Relaxed structures: GaAs/In0.3125Al0.25Ga0.4375As0.3125P0.6875 on GaAs(001)

Each layer is strained to the substrate's lattice, and an alloy is one quasirandom cell.

A superlattice of the two layers (Al6As30Ga34In8P18), relaxed in r2SCAN:
96
Lattice="7.9917 0 0 0 7.9917 0 0 0 33.8656" pbc="T T T"
Ga 3.976 7.974 0.642
Ga 0.018 0.015 0.684
Ga 0.019 3.974 0.72
Ga 3.974 4.008 0.671
As 5.983 0.003 2.062
As 2.009 4.009 2.129
As 5.981 3.989 2.084
As 2.008 7.973 2.105
Ga 2.009 1.992 3.51
Ga 5.982 1.993 3.497
Ga 2.001 5.996 3.534
Ga 5.991 5.996 3.486
As 3.999 1.994 4.931
As 7.988 1.995 4.909
As 4.007 5.995 4.928
As 7.981 5.995 4.92
Ga 7.988 0.001 6.331
Ga 4 3.996 6.341
Ga 7.988 3.993 6.332
Ga 4 7.99 6.341
As 5.996 0 7.75
As 1.996 7.991 7.744
As 1.996 3.997 7.751
As 5.996 3.995 7.757
Ga 1.998 1.993 9.162
Ga 5.995 1.993 9.163
Ga 1.997 5.999 9.165
Ga 5.995 5.999 9.166
As 3.998 1.989 10.574
As 7.99 1.989 10.574
As 0 6.004 10.579
As 3.997 6.003 10.581
Ga 3.998 0.005 12.011
Ga 7.99 0.004 12.008
Ga 4 3.993 11.972
Ga 7.989 3.995 11.968
As 1.996 0.013 13.427
As 5.996 0.006 13.44
As 1.996 3.989 13.363
As 5.997 3.997 13.382
Ga 1.992 2.032 14.825
Ga 6.001 2.029 14.833
Ga 1.998 5.967 14.784
Ga 5.996 5.971 14.826
As 3.993 2.08 16.227
As 0.025 5.923 16.208
As 3.974 5.922 16.2
As 0.005 2.075 16.255
Ga 0.021 4.023 17.723
Ga 3.978 4.013 17.703
In 0.037 7.972 17.796
In 3.964 7.986 17.765
P 5.984 4.085 18.996
P 2.012 3.997 19.092
P 5.982 7.893 19.249
P 2.017 0.013 19.377
In 5.986 2.067 20.535
Al 2.044 5.92 20.529
Ga 5.945 5.916 20.506
Al 2.01 2.085 20.562
P 0.092 2.122 21.941
P 4.004 5.865 21.89
As 7.982 5.869 21.879
P 3.909 2.113 21.972
In 3.982 7.966 23.341
In 0.017 0.029 23.351
Ga 4.026 4.005 23.372
Al 7.957 3.959 23.386
P 5.995 3.978 24.748
As 1.993 3.987 24.759
As 1.998 0.012 25.005
As 5.996 0.013 24.971
Ga 1.95 5.916 26.236
Ga 6.039 5.879 26.201
Al 2.001 2.081 26.298
Ga 5.988 2.113 26.254
P 4.004 2.133 27.592
P 7.981 2.126 27.594
P 0.001 5.865 27.568
As 3.992 5.876 27.566
In 3.986 0.038 29.01
Ga 0.007 4.01 29.036
In 0.006 7.976 28.984
Ga 3.984 3.971 29.067
P 5.993 4.069 30.349
P 1.994 3.981 30.423
P 5.995 7.903 30.494
P 1.992 0.017 30.56
Al 1.99 2.026 31.836
Al 2.04 5.967 31.775
Ga 5.946 5.951 31.792
In 6.006 2.028 31.851
P 3.895 2.013 33.244
As 0.004 5.969 33.159
P 3.987 5.97 33.158
P 0.105 2.013 33.268
